Relaxed point defects in LiMg2Al9Te4Sb8 (I222)

Each is one defect in a periodic cell, named by the atoms that it adds and removes. Nearby atoms may have rearranged, and its site needn't be the most stable one. Unless it was free, the lattice is the bulk crystal's, which may come from another functional.

One interstitial Sb atom (Al18Li2Mg4Sb17Te8, charge +3), relaxed in r2SCAN+rVV10:
49
Lattice="-6.1471 -9.432 -3.0931 6.1471 -9.432 -3.0931 0 0 12.3723" pbc="T T T"
Al -0.037 -15.586 -3.126
Al -3.114 -12.643 -3.101
Al 3.079 -12.601 -3.065
Te -4.797 -7.711 -1.674
Sb 1.683 -14.296 -1.585
Sb -1.459 -11.08 -1.631
Sb 1.561 -7.863 -1.615
Te 4.681 -11.138 -1.506
Sb -1.561 -4.748 -1.471
Al 0.178 -12.714 -0.163
Mg -3.245 -9.291 -0.163
Al 0.046 -6.352 -0.076
Mg 3.15 -9.363 -0.016
Sb -1.506 -14.12 1.495
Te -4.695 -11.151 1.543
Sb -1.392 -10.865 1.493
Sb 1.518 -4.777 1.5
Sb 1.61 -11.055 1.581
Te 4.717 -7.732 1.584
Sb -1.441 -7.838 1.668
Al 3.071 -6.236 3.049
Al 0.014 -15.565 3.149
Al -0.028 -3.342 3.084
Al -3.097 -12.674 3.176
Al 3.05 -12.691 3.189
Al -3.077 -6.348 3.222
Al 0.204 -9.295 3.319
Te 4.713 -11.17 4.617
Sb 1.545 -14.149 4.75
Sb -1.512 -11.002 4.661
Te -4.776 -7.767 4.653
Sb -1.548 -4.779 4.719
Sb 1.719 -7.764 4.753
Al 0.049 -12.546 6.243
Mg -3.188 -9.405 6.216
Al -0.015 -6.365 6.236
Li -0.015 -0.032 6.178
Mg 3.207 -9.521 6.264
Sb -1.57 -14.098 7.688
Te -4.71 -11.147 7.745
Sb 1.523 -4.787 7.736
Sb 1.541 -11.03 7.832
Sb -1.565 -7.873 7.788
Te 4.706 -7.716 7.759
Li 6.09 -9.504 9.243
Al 0.035 -9.388 9.257
Al -3.019 -6.266 9.3
Al 3.068 -6.271 9.28
Al -0.008 -3.326 9.302

One interstitial Sb atom (Al18Li2Mg4Sb17Te8, charge -1), loosely relaxed in r2SCAN+rVV10:
49
Lattice="-6.1471 -9.432 -3.0931 6.1471 -9.432 -3.0931 0 0 12.3723" pbc="T T T"
Sb 0.304 -17.772 -3.696
Al 2.943 -12.757 -3.125
Al -3.056 -12.509 -3.104
Al 0.039 -9.416 -3.046
Al -0.221 -15.437 -2.852
Te -3.969 -8.261 -2.661
Te 4.596 -11.336 -1.658
Sb 1.61 -7.856 -1.553
Sb -1.534 -10.973 -1.529
Sb -1.558 -4.806 -1.506
Sb 1.509 -14.131 -1.393
Mg 3.459 -9.303 -0.09
Al 0.061 -12.427 0.036
Mg -3.261 -9.353 -0.021
Al 0.031 -6.365 0.01
Sb -1.513 -14.029 1.538
Sb 1.643 -10.838 1.495
Sb 1.538 -4.685 1.474
Te -4.643 -11.223 1.61
Sb -1.576 -7.829 1.575
Te 4.533 -7.625 1.891
Al 0.018 -9.395 3.04
Al 0.022 -15.521 3.096
Al 3.021 -12.48 3.053
Li -6.075 -9.412 3.056
Al -3.022 -6.255 3.144
Al -0.014 -3.295 3.091
Al -2.986 -12.582 3.167
Al 2.932 -6.086 3.226
Te 4.715 -11.101 4.627
Sb -1.51 -10.931 4.608
Sb 1.552 -7.841 4.572
Sb 1.554 -14.002 4.65
Te -4.666 -7.727 4.686
Sb -1.557 -4.699 4.723
Al 0.114 -6.286 6.095
Al 0.004 -12.455 6.21
Mg 3.142 -9.398 6.203
Mg -3.104 -9.403 6.28
Te -4.763 -11.205 7.632
Sb -1.313 -7.823 7.641
Sb -1.573 -14.04 7.706
Sb 1.592 -4.75 7.68
Sb 1.565 -11.003 7.811
Te 4.706 -7.666 7.75
Al -2.832 -6.11 8.986
Li 5.969 -9.554 9.191
Al -0.035 -3.372 9.225
Al 3.053 -6.232 9.312

One interstitial Sb atom (Al18Li2Mg4Sb17Te8, charge -3), loosely relaxed in r2SCAN+rVV10:
49
Lattice="-6.1471 -9.432 -3.0931 6.1471 -9.432 -3.0931 0 0 12.3723" pbc="T T T"
Al 3.077 -12.418 -3.167
Al 0.101 -15.494 -3.138
Al -2.85 -12.621 -2.957
Sb 1.65 -14.002 -1.587
Sb -1.368 -10.928 -1.618
Te 4.755 -10.944 -1.6
Te -4.584 -7.633 -1.597
Sb 1.608 -7.689 -1.494
Mg -3.015 -9.367 -0.096
Al 0.064 -12.471 -0.027
Al -0.004 -6.156 -0.048
Mg 3.147 -9.376 0.092
Sb -1.596 -13.986 1.487
Te -4.647 -10.923 1.521
Sb -1.402 -7.837 1.482
Sb 1.638 -4.695 1.498
Sb 1.597 -11.118 1.621
Te 4.811 -7.626 1.606
Al 2.622 -13.392 2.749
Li 5.538 -9.969 2.883
Al -2.885 -6.183 2.897
Al 0.186 -3.105 2.981
Al -3.021 -12.432 3.091
Al 0.093 -9.422 3.084
Al 3.052 -6.216 3.122
Al -0.25 -15.484 3.251
Te 4.147 -11.835 4.269
Sb -1.318 -4.652 4.408
Sb -1.628 -10.757 4.639
Sb 1.666 -7.881 4.634
Sb 1.179 -13.998 4.905
Sb -4.123 -6.573 5.17
Te -5.881 -9.575 5.313
Mg 3.509 -9.606 5.901
Al 0.083 -6.219 6.115
Al -0.093 -12.218 6.329
Mg -3.284 -9.146 6.261
Sb -1.489 -14.037 7.711
Sb 1.632 -10.735 7.724
Sb 1.54 -4.531 7.68
Sb -1.491 -7.651 7.806
Te 4.458 -7.673 7.842
Te -4.398 -11.164 7.992
Li -6.037 -9.308 9.132
Al 0.046 -2.767 9.09
Al -3.036 -5.971 9.246
Al 0.108 -9.208 9.291
Al 2.996 -6.061 9.309
Sb -1.43 -4.45 10.788

One interstitial Sb atom (Al18Li2Mg4Sb17Te8, charge +2, atomic moments summing to 0.4 μB), relaxed in r2SCAN+rVV10:
49
Lattice="-6.1471 -9.432 -3.0931 6.1471 -9.432 -3.0931 0 0 12.3723" pbc="T T T"
Al -0.031 -15.603 -3.127
Al -3.075 -12.62 -3.087
Al 3.063 -12.599 -3.089
Sb 1.634 -14.241 -1.586
Sb -1.479 -11.035 -1.608
Sb 1.524 -7.821 -1.578
Te -4.76 -7.731 -1.642
Te 4.695 -11.165 -1.529
Sb -1.557 -4.726 -1.498
Al 0.078 -12.759 -0.113
Mg 3.123 -9.406 -0.065
Mg -3.158 -9.213 -0.05
Al 0.026 -6.273 -0.022
Li -0.014 -0.085 -0.004
Sb -1.515 -14.308 1.477
Te -4.662 -11.156 1.547
Sb -1.365 -10.945 1.486
Te 4.722 -7.8 1.537
Sb 1.573 -4.757 1.521
Sb 1.595 -11.056 1.58
Sb -1.495 -7.667 1.681
Al 3.056 -6.35 3.032
Al -3.043 -12.755 3.093
Li -6.116 -9.464 3.091
Al 0.001 -3.335 3.102
Al 0.025 -15.653 3.156
Al 3.037 -12.643 3.217
Al 0.078 -9.253 3.22
Al -3.06 -6.21 3.221
Sb -1.519 -11.057 4.616
Te 4.705 -11.116 4.639
Te -4.701 -7.762 4.632
Sb 1.54 -14.165 4.739
Sb 1.636 -7.812 4.716
Sb -1.543 -4.711 4.77
Al 0.049 -12.548 6.23
Mg -3.147 -9.44 6.183
Al -0.021 -6.36 6.232
Mg 3.175 -9.475 6.267
Sb -1.562 -14.1 7.691
Te -4.691 -11.149 7.739
Sb 1.531 -4.782 7.717
Sb 1.53 -11.014 7.823
Sb -1.565 -7.881 7.783
Te 4.702 -7.755 7.818
Al 0.037 -9.378 9.277
Al -3.017 -6.274 9.298
Al 3.049 -6.264 9.296
Al -0.002 -3.307 9.277

One interstitial Sb atom (Al18Li2Mg4Sb17Te8, charge -2, atomic moments summing to 0.3 μB), relaxed in r2SCAN+rVV10:
49
Lattice="-6.1471 -9.432 -3.0931 6.1471 -9.432 -3.0931 0 0 12.3723" pbc="T T T"
Sb 0.303 -17.767 -3.693
Al 2.945 -12.758 -3.122
Al -3.048 -12.516 -3.102
Al 0.039 -9.408 -3.042
Al -0.223 -15.428 -2.851
Te -3.971 -8.251 -2.662
Te 4.6 -11.338 -1.649
Sb -1.528 -10.973 -1.528
Sb 1.591 -7.851 -1.543
Sb -1.555 -4.806 -1.499
Sb 1.523 -14.139 -1.39
Mg 3.452 -9.289 -0.101
Al 0.067 -12.435 0.039
Mg -3.263 -9.355 -0.02
Al 0.032 -6.391 0.014
Sb 1.647 -10.834 1.496
Sb -1.571 -7.824 1.545
Sb 1.533 -4.688 1.469
Sb -1.496 -14.027 1.558
Te -4.645 -11.218 1.624
Te 4.52 -7.612 1.893
Al 0.011 -9.382 3.027
Al 0.025 -15.597 3.086
Al 3.022 -12.485 3.05
Li -6.081 -9.405 3.056
Al -2.998 -6.301 3.119
Al -0.011 -3.302 3.098
Al -2.975 -12.584 3.18
Al 2.932 -6.064 3.241
Sb 1.537 -14.012 4.621
Te 4.717 -11.096 4.635
Sb -1.495 -10.926 4.619
Sb 1.547 -7.833 4.573
Te -4.648 -7.719 4.634
Sb -1.568 -4.707 4.71
Al 0.11 -6.273 6.099
Al 0.013 -12.467 6.208
Mg 3.154 -9.376 6.215
Mg -3.119 -9.379 6.255
Te -4.751 -11.195 7.641
Sb -1.323 -7.816 7.643
Sb -1.584 -14.048 7.696
Sb 1.597 -4.752 7.694
Sb 1.566 -10.996 7.813
Te 4.687 -7.649 7.771
Al -2.841 -6.09 8.982
Li 5.958 -9.543 9.19
Al -0.025 -3.374 9.238
Al 3.033 -6.275 9.332

One interstitial Al atom (Al19Li2Mg4Sb16Te8, charge +2, atomic moments summing to 0.4 μB), loosely relaxed in r2SCAN+rVV10:
49
Lattice="-6.1471 -9.432 -3.0931 6.1471 -9.432 -3.0931 0 0 12.3723" pbc="T T T"
Al -0.034 -15.563 -3.122
Al -3.088 -12.61 -3.088
Al 3.051 -12.598 -3.102
Al 0.003 -9.402 -3.083
Te -4.774 -7.696 -1.65
Sb 1.648 -14.237 -1.561
Sb 1.55 -7.845 -1.618
Te 4.668 -11.136 -1.543
Sb -1.51 -11.039 -1.545
Sb -1.556 -4.745 -1.488
Al 0.134 -12.648 -0.111
Mg -3.262 -9.335 -0.113
Mg 3.125 -9.392 -0.021
Al 0.007 -6.373 -0.048
Sb -1.517 -14.101 1.463
Te -4.723 -11.131 1.516
Al -1.382 -10.888 1.507
Sb 1.51 -4.764 1.477
Sb 1.54 -11.015 1.588
Sb -1.515 -7.914 1.616
Te 4.704 -7.729 1.561
Al 3.058 -6.229 3.037
Al -0.005 -15.548 3.122
Al -3.074 -12.605 3.071
Al 3.027 -12.639 3.144
Li 6.127 -9.452 3.094
Al -0.04 -3.332 3.072
Al 0.147 -9.312 3.236
Al -3.05 -6.338 3.172
Te 4.69 -11.15 4.629
Sb -1.525 -10.976 4.579
Te -4.762 -7.741 4.64
Sb 1.538 -14.125 4.722
Sb 1.655 -7.764 4.688
Sb -1.565 -4.76 4.71
Al 0.007 -12.522 6.198
Mg 3.153 -9.476 6.24
Mg -3.163 -9.404 6.184
Al -0.009 -6.335 6.221
Sb -1.575 -14.087 7.682
Te -4.698 -11.121 7.743
Te 4.695 -7.712 7.75
Sb 1.554 -4.734 7.689
Sb 1.502 -11.012 7.808
Sb -1.553 -7.861 7.782
Li 6.101 -9.471 9.252
Al -3.028 -6.251 9.277
Al 3.053 -6.249 9.265
Al 0.006 -3.307 9.291

Te in place of one Li atom (Al18LiMg4Sb16Te9, charge +1), relaxed in r2SCAN+rVV10:
48
Lattice="-6.1471 -9.432 -3.0931 6.1471 -9.432 -3.0931 0 0 12.3723" pbc="T T T"
Al 0.016 -15.56 -3.086
Al 2.925 -12.662 -3.105
Al -0.029 -9.432 -3.082
Al -2.954 -12.649 -2.999
Sb -1.573 -10.945 -1.552
Sb 1.522 -7.848 -1.607
Te -4.808 -7.678 -1.62
Sb 1.505 -14.142 -1.455
Sb -1.558 -4.737 -1.448
Te 4.493 -11.334 -1.345
Mg -3.231 -9.332 -0.06
Al -0.023 -12.49 -0.025
Al -0.015 -6.372 0.01
Mg 3.089 -9.312 0.073
Sb -1.559 -14.086 1.466
Te -4.69 -11.121 1.535
Sb 1.568 -4.789 1.492
Sb 1.544 -11.037 1.563
Sb -1.579 -7.861 1.578
Te 4.738 -7.727 1.589
Al 0.092 -15.423 3.045
Al -0.014 -9.451 3.038
Al -3.042 -12.585 3.064
Al 3.054 -12.603 3.087
Li -6.114 -9.445 3.09
Al -3.031 -6.258 3.097
Al 3.058 -6.299 3.11
Al 0.081 -3.405 3.176
Sb 1.553 -7.947 4.549
Te 4.717 -11.139 4.591
Sb -1.556 -10.999 4.57
Te -4.717 -7.701 4.627
Sb 1.586 -14.067 4.736
Sb -1.542 -4.8 4.737
Mg -3.053 -9.303 6.137
Al -0.027 -12.488 6.174
Mg 3.143 -9.527 6.201
Al 0.019 -6.463 6.155
Te -4.477 -11.398 7.455
Te 4.514 -7.468 7.531
Sb 1.546 -4.794 7.579
Sb -1.535 -14.106 7.687
Sb 1.485 -11.003 7.795
Sb -1.551 -7.817 7.844
Te 5.617 -10.039 8.654
Al -0.082 -3.443 9.144
Al 2.976 -6.178 9.329
Al -3.068 -6.247 9.353

Te in place of one Li atom (Al18LiMg4Sb16Te9, charge -1), loosely relaxed in r2SCAN+rVV10:
48
Lattice="-6.1471 -9.432 -3.0931 6.1471 -9.432 -3.0931 0 0 12.3723" pbc="T T T"
Sb -1.497 -14.071 -4.559
Al 0.061 -15.611 -3.044
Al -2.986 -12.614 -2.959
Al 3.079 -12.58 -3.032
Te 4.847 -11.12 -1.644
Te -4.813 -7.806 -1.567
Sb 1.593 -14.119 -1.476
Sb -1.525 -10.956 -1.529
Sb 1.487 -7.931 -1.467
Sb -1.589 -4.795 -1.438
Al -0.001 -12.547 -0.013
Mg 3.224 -9.545 -0.029
Mg -3.192 -9.403 0.008
Al -0.013 -6.384 0.062
Sb -1.45 -14.232 1.474
Sb 1.569 -4.798 1.544
Te -4.642 -11.22 1.563
Sb 1.576 -11.085 1.577
Sb -1.534 -7.901 1.592
Te 4.718 -7.791 1.568
Al 0.072 -15.85 3.102
Al 2.976 -12.751 3.1
Al -2.989 -12.731 3.089
Al 0.014 -9.51 3.054
Al -2.962 -6.273 3.054
Al 3.054 -6.342 3.119
Al -0.014 -3.324 3.093
Te -0.388 -18.21 4.468
Te -4.556 -7.795 4.471
Te 4.592 -11.221 4.562
Sb -1.512 -11.089 4.573
Sb 1.542 -7.98 4.589
Sb 1.506 -14.266 4.718
Sb -1.53 -4.795 4.706
Al 0.032 -12.557 6.19
Mg -3.117 -9.505 6.159
Al 0.003 -6.434 6.19
Li 0.021 -0.104 6.187
Mg 3.264 -9.448 6.258
Te 3.754 -6.838 7.488
Te -4.61 -11.299 7.721
Sb 1.407 -4.689 7.724
Sb 1.574 -11.018 7.787
Sb -1.58 -7.891 7.8
Al 0.005 -9.447 9.266
Al -0.133 -3.281 9.316
Al -3.084 -6.346 9.371
Al 2.757 -6.009 9.691

Te in place of one Li atom (Al18LiMg4Sb16Te9, charge -3), relaxed in r2SCAN+rVV10:
48
Lattice="-6.1471 -9.432 -3.0931 6.1471 -9.432 -3.0931 0 0 12.3723" pbc="T T T"
Te -0.099 -18.326 -4.115
Al 2.843 -13.343 -3.34
Al -3.059 -12.578 -3.157
Al -0.245 -15.927 -3.062
Al 0.089 -9.58 -3.1
Te 4.343 -11.75 -1.796
Sb -1.67 -10.913 -1.578
Sb 1.657 -7.974 -1.639
Sb 1.196 -14.24 -1.422
Te -3.947 -6.434 -1.234
Mg 3.438 -9.594 -0.182
Mg -3.523 -9.189 -0.231
Al 0.046 -6.415 -0.13
Al -0.106 -12.445 0.031
Sb 1.528 -4.772 1.437
Sb -1.571 -14.121 1.5
Te -4.685 -11.231 1.456
Sb 1.544 -10.89 1.477
Sb -1.621 -7.868 1.497
Te 4.343 -7.769 1.838
Al -0.008 -15.623 3.032
Al -3.036 -12.609 3.025
Al 3.015 -12.513 2.989
Al -0.021 -9.381 3.048
Al -3.124 -6.224 3.027
Al -0.11 -3.369 2.969
Al 2.878 -6.197 3.216
Sb 1.586 -14.098 4.543
Sb -1.528 -11.046 4.541
Te 4.729 -11.091 4.571
Te -4.687 -7.802 4.58
Sb 1.477 -7.871 4.684
Sb -1.592 -4.77 4.678
Li -0.005 -0.011 6.019
Al -0.004 -12.605 6.144
Mg -3.09 -9.463 6.154
Al -0.028 -6.332 6.203
Mg 3.152 -9.475 6.26
Sb 1.615 -4.736 7.623
Sb -1.576 -14.189 7.679
Sb -1.42 -7.974 7.718
Sb 1.6 -11.24 7.775
Te 4.832 -7.789 7.762
Te -4.696 -10.907 7.869
Al -2.663 -6.034 8.94
Al 3.083 -6.319 9.195
Al 0.313 -3.063 9.204
Sb -1.17 -4.623 10.613

Te in place of one Li atom (Al18LiMg4Sb16Te9, charge -2, atomic moments summing to 0.5 μB), loosely relaxed in r2SCAN+rVV10:
48
Lattice="-6.1471 -9.432 -3.0931 6.1471 -9.432 -3.0931 0 0 12.3723" pbc="T T T"
Te 0.056 -18.202 -4.253
Al 2.869 -13.1 -3.265
Al -3.072 -12.594 -3.173
Al 0.053 -9.551 -3.103
Al -0.231 -15.848 -3.033
Te 4.448 -11.556 -1.736
Sb 1.62 -7.946 -1.652
Sb -1.654 -10.958 -1.602
Sb 1.291 -14.238 -1.445
Te -3.891 -6.608 -1.285
Mg 3.388 -9.494 -0.158
Mg -3.437 -9.293 -0.178
Al 0.025 -6.444 -0.085
Al -0.077 -12.458 0.009
Sb 1.521 -4.782 1.428
Sb -1.577 -14.122 1.479
Te -4.703 -11.241 1.48
Sb 1.543 -10.888 1.47
Sb -1.61 -7.91 1.532
Te 4.429 -7.768 1.817
Al -0.027 -15.62 3.024
Al -3.052 -12.633 3.04
Al 3.006 -12.517 2.972
Al -0.088 -3.378 2.992
Al -0.018 -9.42 3.069
Al -3.096 -6.271 3.051
Al 2.892 -6.215 3.183
Sb 1.559 -14.084 4.525
Sb -1.542 -11.065 4.55
Te 4.698 -11.113 4.582
Te -4.694 -7.802 4.592
Sb 1.491 -7.876 4.654
Sb -1.594 -4.774 4.673
Al -0.009 -12.607 6.147
Li 0.014 -0.047 6.083
Mg -3.126 -9.497 6.161
Mg 3.155 -9.448 6.242
Al -0.018 -6.345 6.173
Sb 1.57 -4.746 7.645
Sb -1.576 -14.194 7.669
Sb -1.431 -7.975 7.678
Sb 1.564 -11.172 7.75
Te 4.817 -7.784 7.756
Te -4.739 -10.955 7.863
Al -2.717 -6.061 8.877
Al 3.073 -6.319 9.185
Al 0.212 -3.113 9.236
Sb -1.293 -4.687 10.694

Te in place of one Mg atom (Al18Li2Mg3Sb16Te9, charge +1, atomic moments summing to 0.6 μB), relaxed in r2SCAN+rVV10:
48
Lattice="-6.1471 -9.432 -3.0931 6.1471 -9.432 -3.0931 0 0 12.3723" pbc="T T T"
Li 0.007 -18.838 -6.153
Al -0.012 -15.507 -3.127
Al 3.027 -12.569 -3.078
Al -3.092 -12.549 -3.133
Sb -1.301 -11.06 -1.723
Te 4.687 -11.125 -1.565
Sb 1.611 -7.844 -1.601
Te -4.732 -7.615 -1.609
Sb 1.57 -14.137 -1.506
Sb -1.574 -4.694 -1.501
Al 0.082 -6.259 -0.124
Mg 3.15 -9.438 0.018
Al 0.077 -12.571 0.052
Te -2.853 -9.673 0.216
Sb -1.584 -14.105 1.465
Te 4.71 -7.698 1.527
Sb 1.561 -4.708 1.486
Sb 1.568 -11.017 1.603
Sb -1.315 -7.749 1.651
Al 3.045 -6.266 3.049
Al -0.015 -15.531 3.077
Al -3.088 -12.644 3.09
Al 3.044 -12.63 3.098
Li 6.023 -9.41 3.131
Al -3.12 -6.334 3.093
Al -0.096 -3.374 3.063
Al 0.064 -9.499 3.153
Sb -1.603 -10.997 4.557
Te -4.762 -7.764 4.624
Sb 1.554 -7.835 4.591
Sb 1.522 -14.092 4.688
Te 4.629 -11.146 4.669
Sb -1.608 -4.824 4.668
Te 1.112 -1.955 4.895
Al -0.033 -12.473 6.146
Mg -3.133 -9.41 6.188
Mg 3.112 -9.412 6.226
Al 0.002 -6.345 6.177
Sb -1.564 -14.055 7.667
Te -4.731 -11.089 7.732
Te 4.723 -7.711 7.742
Sb 1.55 -4.779 7.702
Sb 1.495 -11.006 7.779
Sb -1.581 -7.792 7.769
Al 0.065 -9.275 9.195
Al -3.064 -6.201 9.283
Al 3.078 -6.249 9.265
Al 0 -3.295 9.263

Te in place of one Al atom (Al17Li2Mg4Sb16Te9, charge +1), relaxed in r2SCAN+rVV10:
48
Lattice="-6.1471 -9.432 -3.0931 6.1471 -9.432 -3.0931 0 0 12.3723" pbc="T T T"
Al 2.943 -12.661 -3.069
Al -3.022 -12.583 -3.116
Al 0.03 -9.449 -3.063
Al -0.119 -15.644 -2.965
Te 4.641 -11.222 -1.602
Sb -1.579 -10.959 -1.594
Sb 1.565 -7.86 -1.605
Sb 1.495 -14.172 -1.47
Sb -1.424 -4.646 -1.444
Te -5.188 -8.104 -1.203
Al 0.001 -12.476 -0.036
Mg 3.186 -9.429 -0.024
Al 0.041 -6.407 0.027
Mg -3.191 -9.445 0.063
Sb -1.543 -14.086 1.453
Sb 1.554 -4.719 1.465
Te -4.696 -11.194 1.601
Sb 1.535 -10.973 1.56
Sb -1.559 -7.849 1.599
Te 4.583 -7.75 1.694
Al -0.013 -15.566 3.036
Al 3.118 -12.501 3.032
Al -2.991 -12.596 3.083
Li -6.116 -9.429 3.071
Al 0.013 -9.412 3.082
Al -3.03 -6.249 3.11
Al 2.99 -6.228 3.115
Al 0.009 -3.3 3.07
Sb 1.515 -13.966 4.569
Te 4.717 -11.088 4.638
Sb -1.485 -11.015 4.594
Sb 1.55 -7.855 4.58
Te -4.686 -7.729 4.624
Sb -1.539 -4.72 4.683
Mg -3.142 -9.454 6.148
Al 0.123 -6.246 6.096
Mg 3.147 -9.389 6.201
Al -0.012 -12.508 6.263
Sb -1.321 -7.902 7.559
Sb -1.537 -14.146 7.719
Te -4.69 -11.105 7.745
Te 4.735 -7.697 7.743
Sb 1.625 -4.73 7.679
Sb 1.561 -10.998 7.78
Li 6.024 -9.524 9.237
Al 0.073 -3.25 9.209
Te -3.018 -6.351 9.261
Al 3.072 -6.26 9.284

Sb in place of one Li atom (Al18LiMg4Sb17Te8, charge +2), relaxed in r2SCAN+rVV10:
48
Lattice="-6.1471 -9.432 -3.0931 6.1471 -9.432 -3.0931 0 0 12.3723" pbc="T T T"
Al 0.036 -15.641 -3.152
Al 2.896 -12.705 -2.973
Al -2.927 -12.632 -3.039
Al 0.002 -9.379 -3.039
Te -4.847 -7.818 -1.727
Sb -1.508 -10.983 -1.553
Sb 1.526 -7.789 -1.575
Sb 1.482 -14.237 -1.433
Te 4.565 -11.196 -1.379
Sb -1.533 -4.68 -1.445
Mg -3.206 -9.356 -0.103
Al 0.006 -12.529 0.011
Al 0.005 -6.316 0.05
Mg 3.063 -9.27 0.109
Sb -1.543 -14.105 1.519
Sb -1.592 -7.841 1.538
Sb 1.604 -4.735 1.486
Te -4.652 -11.09 1.568
Sb 1.549 -11.021 1.585
Te 4.748 -7.718 1.606
Al -0.046 -9.437 3.002
Al 0.095 -15.525 3.057
Al -2.994 -12.551 3.091
Al 3.043 -12.583 3.111
Li -6.118 -9.446 3.113
Al -2.99 -6.266 3.123
Al 3.084 -6.241 3.091
Al 0.132 -3.34 3.163
Sb 1.444 -7.803 4.467
Sb -1.53 -10.952 4.613
Te -4.669 -7.728 4.623
Sb 1.586 -14.103 4.718
Te 4.72 -11.131 4.666
Sb -1.537 -4.704 4.712
Mg 2.966 -9.35 6.044
Al 0.019 -12.496 6.145
Mg -3.048 -9.293 6.201
Al -0.008 -6.361 6.167
Te -4.551 -11.214 7.645
Sb 1.623 -4.798 7.579
Sb -1.491 -14.112 7.664
Te 4.671 -7.715 7.692
Sb 1.535 -10.991 7.847
Sb -1.515 -7.774 7.864
Sb 4.888 -10.659 8.174
Al 0.08 -3.41 9.178
Al 3.037 -6.229 9.314
Al -3.092 -6.258 9.364

Sb in place of one Li atom (Al18LiMg4Sb17Te8, charge -2), loosely relaxed in r2SCAN+rVV10:
48
Lattice="-6.1471 -9.432 -3.0931 6.1471 -9.432 -3.0931 0 0 12.3723" pbc="T T T"
Sb 0.298 -18.218 -4.481
Al 2.901 -12.833 -3.164
Al -3.052 -12.61 -3.177
Al -0.157 -15.961 -3.109
Al -0.005 -9.49 -3.105
Sb 1.555 -7.883 -1.659
Te 4.497 -11.369 -1.591
Sb -1.624 -10.992 -1.603
Sb 1.349 -14.268 -1.527
Te -3.826 -6.875 -1.391
Mg -3.405 -9.44 -0.094
Mg 3.185 -9.431 -0.072
Al -0.039 -6.401 -0.076
Al -0.053 -12.527 -0.043
Sb 1.505 -4.766 1.422
Sb -1.59 -14.14 1.453
Sb 1.477 -10.945 1.5
Sb -1.612 -7.928 1.54
Te -4.704 -11.285 1.565
Te 4.464 -7.79 1.771
Al -0.035 -15.613 3.005
Al 3.011 -12.518 2.978
Al -3.083 -6.276 3.036
Al -0.061 -3.366 3.038
Al -3.034 -12.673 3.083
Al -0.048 -9.438 3.086
Al 2.893 -6.241 3.136
Sb 1.533 -14.061 4.518
Sb -1.562 -11.065 4.586
Te 4.696 -11.124 4.593
Sb 1.495 -7.884 4.619
Te -4.698 -7.788 4.577
Sb -1.597 -4.777 4.669
Al 0.005 -6.346 6.145
Li 0.009 -0.052 6.096
Al -0.007 -12.594 6.169
Mg -3.152 -9.476 6.176
Mg 3.16 -9.42 6.216
Sb -1.532 -14.219 7.687
Sb 1.529 -11.074 7.748
Sb -1.45 -7.916 7.651
Te 4.813 -7.779 7.736
Sb 1.566 -4.772 7.671
Te -4.739 -10.992 7.852
Al -2.736 -6.006 8.865
Al 3.096 -6.316 9.201
Al 0.178 -3.152 9.26
Sb -1.393 -4.623 10.757

Sb in place of one Li atom (Al18LiMg4Sb17Te8, charge +1, atomic moments summing to 0.5 μB), loosely relaxed in r2SCAN+rVV10:
48
Lattice="-6.1471 -9.432 -3.0931 6.1471 -9.432 -3.0931 0 0 12.3723" pbc="T T T"
Al 0.018 -15.652 -3.154
Al 2.953 -12.784 -3.071
Al 0.029 -9.391 -3.073
Al -2.921 -12.621 -3.025
Te -4.89 -7.87 -1.711
Sb -1.511 -10.938 -1.564
Sb 1.589 -7.797 -1.638
Sb 1.47 -14.213 -1.468
Sb -1.579 -4.859 -1.491
Te 4.533 -11.323 -1.323
Mg -3.193 -9.332 -0.076
Al 0.008 -12.488 -0.024
Al 0.024 -6.388 0.007
Mg 3.077 -9.306 0.069
Sb -1.567 -14.049 1.445
Te -4.671 -11.083 1.55
Sb 1.596 -4.763 1.457
Sb 1.545 -11.007 1.593
Sb -1.568 -7.84 1.581
Te 4.736 -7.746 1.599
Al 0.048 -15.393 3.036
Al -3.024 -12.558 3.071
Al 3.073 -12.54 3.135
Li -6.101 -9.431 3.139
Al -0.036 -9.444 3.052
Al 3.072 -6.258 3.08
Al -3.013 -6.238 3.117
Al 0.143 -3.391 3.176
Sb 1.479 -7.824 4.515
Sb -1.542 -10.989 4.61
Te -4.695 -7.664 4.642
Sb 1.618 -14.084 4.715
Te 4.713 -11.081 4.708
Sb -1.543 -4.712 4.736
Al 0.047 -12.491 6.16
Mg -3.104 -9.334 6.161
Mg 3.08 -9.246 6.17
Al -0.008 -6.364 6.177
Sb 1.555 -4.734 7.6
Sb -1.49 -14.09 7.675
Te -4.572 -11.234 7.681
Te 4.737 -7.514 7.676
Sb 1.582 -10.988 7.829
Sb -1.522 -7.843 7.804
Sb 4.917 -10.681 8.32
Al 3.058 -6.16 9.244
Al -3.125 -6.369 9.315
Al -0.017 -3.404 9.251
